Relaxed structures: P63/mmc Sc2O2S(0001) on Fd-3m Si(111)

9 cells of Sc2O2S(0001) on 7 of Si(111), with [2-1-10] along [2-31]; the film is strained by −4.0% and −4.0% in the plane and +3.3% along its normal. The learned potential PET-MAD placed the film on the substrate, for up to three pairs of terminations. DFT then relaxed up to 6 Å on each side of the interface, with the rest of the substrate held and the rest of the film rigid, and the same atoms of each slab alone.

The interface (7 H, 54 O, 27 S, 54 Sc and 112 Si atoms), relaxed in r2SCAN+rVV10:
254
Lattice="-1.9202 9.9774 0 -7.6806 -6.6516 0 0 0 57.6" pbc="T T F"
H -5.749 -3.32 6.759
H -7.669 0.006 6.759
H -3.829 0.006 6.759
H -9.589 3.332 6.759
H -5.749 3.332 6.759
H -1.909 3.332 6.759
H -3.829 6.657 6.759
Si -5.752 -3.322 8.253
Si -7.672 0.004 8.253
Si -3.832 0.004 8.253
Si -9.592 3.33 8.253
Si -5.752 3.33 8.253
Si -1.911 3.33 8.253
Si -3.832 6.655 8.253
Si -7.673 -2.215 9.009
Si -3.833 -2.215 9.009
Si -5.753 1.111 9.009
Si -1.913 1.111 9.009
Si -7.673 4.437 9.009
Si -3.833 4.437 9.009
Si -1.912 7.763 9.009
Si -7.671 -2.214 11.358
Si -3.831 -2.214 11.358
Si -5.751 1.112 11.358
Si -1.911 1.112 11.358
Si -7.671 4.438 11.358
Si -3.831 4.438 11.358
Si -1.911 7.764 11.358
Si -7.671 -4.431 12.137
Si -5.751 -1.106 12.137
Si -1.911 -1.106 12.137
Si -7.671 2.22 12.137
Si -3.831 2.22 12.137
Si -5.751 5.546 12.137
Si -1.91 5.546 12.137
Si -7.681 -4.434 14.484
Si -5.76 -1.109 14.484
Si -1.92 -1.109 14.484
Si -7.681 2.217 14.484
Si -3.84 2.217 14.484
Si -5.76 5.543 14.484
Si -1.92 5.543 14.484
Si -5.76 -3.326 15.268
Si -7.681 0 15.268
Si -3.84 0 15.268
Si 0 0 15.268
Si -5.76 3.326 15.268
Si -1.92 3.326 15.268
Si -3.84 6.652 15.268
Si -5.76 -3.326 17.62
Si -7.681 0 17.62
Si -3.84 0 17.62
Si 0 0 17.62
Si -5.76 3.326 17.62
Si -1.92 3.326 17.62
Si -3.84 6.652 17.62
Si -7.681 -2.217 18.404
Si -3.84 -2.217 18.404
Si -5.76 1.109 18.404
Si -1.92 1.109 18.404
Si -7.681 4.434 18.404
Si -3.84 4.434 18.404
Si -1.92 7.76 18.404
Si -7.681 -2.217 20.756
Si -3.84 -2.217 20.756
Si -5.76 1.109 20.756
Si -1.92 1.109 20.756
Si -7.681 4.434 20.756
Si -3.84 4.434 20.756
Si -1.92 7.76 20.756
Si -7.681 -4.434 21.539
Si -5.76 -1.109 21.539
Si -1.92 -1.109 21.539
Si -7.681 2.217 21.539
Si -3.84 2.217 21.539
Si -5.76 5.543 21.539
Si -1.92 5.543 21.539
Si -7.681 -4.434 23.891
Si -5.76 -1.109 23.891
Si -1.92 -1.109 23.891
Si -7.681 2.217 23.891
Si -3.84 2.217 23.891
Si -5.76 5.543 23.891
Si -1.92 5.543 23.891
Si -5.76 -3.326 24.675
Si -7.681 0 24.675
Si -3.84 0 24.675
Si 0 0 24.675
Si -5.76 3.326 24.675
Si -1.92 3.326 24.675
Si -3.84 6.652 24.675
Si -7.706 -0.03 27.04
Si -3.848 0.032 27.035
Si -0.005 0.02 27.026
Si -5.765 3.344 26.998
Si -1.907 3.325 27.012
Si -3.883 6.68 27.01
Si -5.777 -3.301 27.096
Si -5.804 1.133 27.746
Si -3.823 4.452 27.715
Si -1.907 1.127 27.843
Si -7.674 4.417 27.824
Si -1.953 7.77 27.761
Si -7.732 -2.232 27.93
Si -3.84 -2.159 27.861
Si -3.928 4.406 30.017
Si -5.756 1.099 30.06
Si -2.025 7.793 30.121
Si -3.907 -2.156 30.223
Si -1.947 1.23 30.221
Si -7.602 4.385 30.189
Si -7.761 -2.182 30.345
Si -7.721 2.074 30.919
Si -3.932 2.27 30.942
Si -5.71 5.58 30.898
Si -7.549 -4.487 31.015
Si -5.834 -1.029 30.98
Si -1.955 -0.973 30.981
Si -2.168 5.601 30.967
O -7.088 -4.808 32.726
O -1.732 -0.792 32.746
O -7.896 1.687 32.659
O -2.64 5.886 32.677
O -2.178 2.702 33.224
O -5.546 3.734 33.211
O -4.278 -2.826 33.279
O -7.486 -1.828 33.293
O -4.707 0.45 33.288
Sc -6.635 0.007 33.462
Sc -4.907 5.615 33.49
Sc -4.163 2.324 33.651
Sc -2.216 7.815 33.675
Sc -6.152 -3.191 33.812
Sc -3.606 -1.068 33.843
Sc -1.086 1.192 33.756
Sc -7.349 3.434 33.794
Sc -1.616 4.471 33.91
S -9.338 3.028 35.37
S -4.122 7.433 35.423
S -8.667 -0.213 35.469
S -6.162 1.919 35.514
S -3.583 4.187 35.533
S -6.794 5.26 35.516
S -8.031 -3.67 35.599
S -5.512 -1.377 35.584
S -2.89 0.803 35.565
Sc -6.769 0.099 37.334
Sc -4.216 2.308 37.324
Sc -7.389 3.409 37.341
Sc -4.842 5.625 37.327
Sc -2.286 7.833 37.34
Sc -6.128 -3.244 37.366
Sc -3.571 -1.017 37.352
Sc -1.019 1.194 37.383
Sc -1.655 4.518 37.359
O -6.77 -5.111 37.909
O -4.189 -2.873 37.894
O -7.421 -1.754 37.907
O -1.637 -0.674 37.897
O -4.844 0.462 37.912
O -8.067 1.578 37.899
O -2.297 2.674 37.921
O -5.489 3.786 37.909
O -2.925 6.006 37.908
O -6.129 -3.24 39.588
O -3.569 -1.023 39.588
O -6.769 0.085 39.588
O -1.009 1.194 39.588
O -4.209 2.303 39.588
O -7.409 3.411 39.588
O -1.649 4.52 39.588
O -4.849 5.628 39.588
O -2.289 7.846 39.588
Sc -6.769 -5.088 40.159
Sc -4.208 -2.871 40.159
Sc -7.409 -1.762 40.159
Sc -1.648 -0.653 40.159
Sc -4.848 0.455 40.159
Sc -8.049 1.564 40.159
Sc -2.288 2.672 40.159
Sc -5.488 3.781 40.159
Sc -2.928 5.998 40.159
S -8.048 -3.61 41.982
S -5.488 -1.393 41.982
S -8.688 -0.284 41.982
S -2.928 0.824 41.982
S -6.128 1.933 41.982
S -9.328 3.042 41.982
S -3.568 4.15 41.982
S -6.768 5.259 41.982
S -4.208 7.476 41.982
Sc -6.769 -5.089 43.805
Sc -4.209 -2.872 43.805
Sc -7.409 -1.763 43.805
Sc -1.649 -0.655 43.805
Sc -4.849 0.454 43.805
Sc -8.049 1.562 43.805
Sc -2.289 2.671 43.805
Sc -5.489 3.78 43.805
Sc -2.929 5.997 43.805
O -6.129 -3.241 44.376
O -3.569 -1.024 44.376
O -6.769 0.085 44.376
O -1.009 1.194 44.376
O -4.209 2.302 44.376
O -7.41 3.411 44.376
O -1.649 4.519 44.376
O -4.849 5.628 44.376
O -2.289 7.845 44.376
O -6.77 -5.089 46.051
O -4.21 -2.872 46.051
O -7.41 -1.763 46.051
O -1.65 -0.654 46.051
O -4.85 0.454 46.051
O -8.05 1.563 46.051
O -2.29 2.671 46.051
O -5.49 3.78 46.051
O -2.93 5.997 46.051
Sc -6.13 -3.242 46.614
Sc -3.57 -1.025 46.614
Sc -6.771 0.084 46.614
Sc -1.01 1.192 46.614
Sc -4.21 2.301 46.614
Sc -7.411 3.409 46.614
Sc -1.65 4.518 46.614
Sc -4.85 5.627 46.614
Sc -2.29 7.844 46.614
S -8.05 -3.614 48.434
S -5.49 -1.396 48.434
S -8.69 -0.288 48.434
S -2.93 0.821 48.434
S -6.13 1.929 48.434
S -9.331 3.038 48.434
S -3.57 4.147 48.434
S -6.77 5.255 48.434
S -4.21 7.472 48.434
Sc -6.132 -3.242 50.243
Sc -3.572 -1.025 50.243
Sc -6.772 0.084 50.243
Sc -1.012 1.192 50.243
Sc -4.212 2.301 50.243
Sc -7.412 3.409 50.243
Sc -1.651 4.518 50.243
Sc -4.852 5.626 50.243
Sc -2.292 7.844 50.243
O -6.771 -5.089 50.88
O -4.211 -2.872 50.88
O -7.411 -1.763 50.88
O -1.65 -0.655 50.88
O -4.851 0.454 50.88
O -8.051 1.562 50.88
O -2.291 2.671 50.88
O -5.491 3.779 50.88
O -2.93 5.997 50.88

The strained slab of P63/mmc Sc2O2S(0001) alone (54 O, 27 S and 54 Sc atoms), relaxed in r2SCAN+rVV10:
135
Lattice="-1.9202 9.9774 0 -7.6806 -6.6516 0 0 0 32" pbc="T T F"
O -6.806 -5.054 7.105
O -4.246 -2.837 7.105
O -7.446 -1.728 7.105
O -1.686 -0.62 7.105
O -4.886 0.489 7.105
O -8.086 1.598 7.105
O -2.326 2.706 7.105
O -5.526 3.815 7.105
O -2.966 6.032 7.105
Sc -6.166 -3.206 7.733
Sc -3.606 -0.989 7.733
Sc -6.806 0.119 7.733
Sc -1.046 1.228 7.733
Sc -4.246 2.337 7.733
Sc -7.446 3.445 7.733
Sc -1.686 4.554 7.733
Sc -4.886 5.663 7.733
Sc -2.326 7.88 7.733
S -8.086 -3.575 9.543
S -5.526 -1.358 9.543
S -8.726 -0.25 9.543
S -2.966 0.859 9.543
S -6.166 1.967 9.543
S -9.366 3.076 9.543
S -3.606 4.185 9.543
S -6.806 5.293 9.543
S -4.246 7.51 9.543
Sc -6.166 -3.206 11.362
Sc -3.606 -0.989 11.362
Sc -6.806 0.12 11.362
Sc -1.045 1.228 11.362
Sc -4.246 2.337 11.362
Sc -7.446 3.445 11.362
Sc -1.685 4.554 11.362
Sc -4.886 5.663 11.363
Sc -2.325 7.88 11.362
O -6.806 -5.054 11.929
O -4.246 -2.837 11.929
O -7.446 -1.728 11.928
O -1.685 -0.619 11.929
O -4.886 0.489 11.928
O -8.086 1.598 11.929
O -2.325 2.707 11.929
O -5.526 3.815 11.929
O -2.965 6.032 11.929
O -6.166 -3.206 13.603
O -3.606 -0.989 13.603
O -6.806 0.12 13.603
O -1.045 1.228 13.603
O -4.246 2.337 13.603
O -7.446 3.446 13.603
O -1.685 4.554 13.603
O -4.886 5.663 13.603
O -2.325 7.88 13.603
Sc -6.805 -5.053 14.175
Sc -4.245 -2.836 14.175
Sc -7.445 -1.728 14.175
Sc -1.685 -0.619 14.175
Sc -4.885 0.49 14.175
Sc -8.085 1.598 14.175
Sc -2.325 2.707 14.175
Sc -5.525 3.815 14.175
Sc -2.965 6.033 14.175
S -8.085 -3.576 15.997
S -5.525 -1.358 15.997
S -8.725 -0.25 15.997
S -2.964 0.859 15.997
S -6.165 1.967 15.997
S -9.365 3.076 15.997
S -3.604 4.184 15.997
S -6.805 5.293 15.997
S -4.245 7.51 15.997
Sc -6.806 -5.055 17.82
Sc -4.246 -2.838 17.82
Sc -7.446 -1.729 17.82
Sc -1.685 -0.62 17.82
Sc -4.886 0.488 17.82
Sc -8.086 1.597 17.82
Sc -2.325 2.705 17.82
Sc -5.526 3.814 17.82
Sc -2.966 6.031 17.82
O -6.166 -3.206 18.392
O -3.606 -0.989 18.392
O -6.806 0.119 18.392
O -1.045 1.228 18.392
O -4.246 2.337 18.392
O -7.446 3.445 18.392
O -1.686 4.554 18.392
O -4.886 5.662 18.392
O -2.326 7.88 18.392
O -6.807 -5.054 20.067
O -4.247 -2.837 20.067
O -7.447 -1.729 20.067
O -1.686 -0.62 20.067
O -4.887 0.489 20.067
O -8.087 1.597 20.067
O -2.326 2.706 20.067
O -5.527 3.814 20.067
O -2.966 6.032 20.067
Sc -6.167 -3.208 20.63
Sc -3.607 -0.991 20.63
Sc -6.807 0.118 20.63
Sc -1.047 1.226 20.63
Sc -4.247 2.335 20.63
Sc -7.447 3.444 20.63
Sc -1.687 4.552 20.63
Sc -4.887 5.661 20.63
Sc -2.327 7.878 20.63
S -8.087 -3.579 22.45
S -5.527 -1.362 22.45
S -8.727 -0.253 22.45
S -2.966 0.855 22.45
S -6.167 1.964 22.45
S -9.367 3.072 22.45
S -3.607 4.181 22.45
S -6.807 5.29 22.45
S -4.247 7.507 22.45
Sc -6.168 -3.208 24.259
Sc -3.608 -0.991 24.259
Sc -6.808 0.118 24.259
Sc -1.048 1.227 24.259
Sc -4.248 2.335 24.259
Sc -7.449 3.444 24.259
Sc -1.688 4.552 24.259
Sc -4.888 5.661 24.259
Sc -2.328 7.878 24.259
O -6.807 -5.055 24.895
O -4.247 -2.838 24.895
O -7.447 -1.729 24.895
O -1.687 -0.621 24.895
O -4.887 0.488 24.895
O -8.087 1.597 24.895
O -2.327 2.705 24.895
O -5.527 3.814 24.895
O -2.967 6.031 24.895
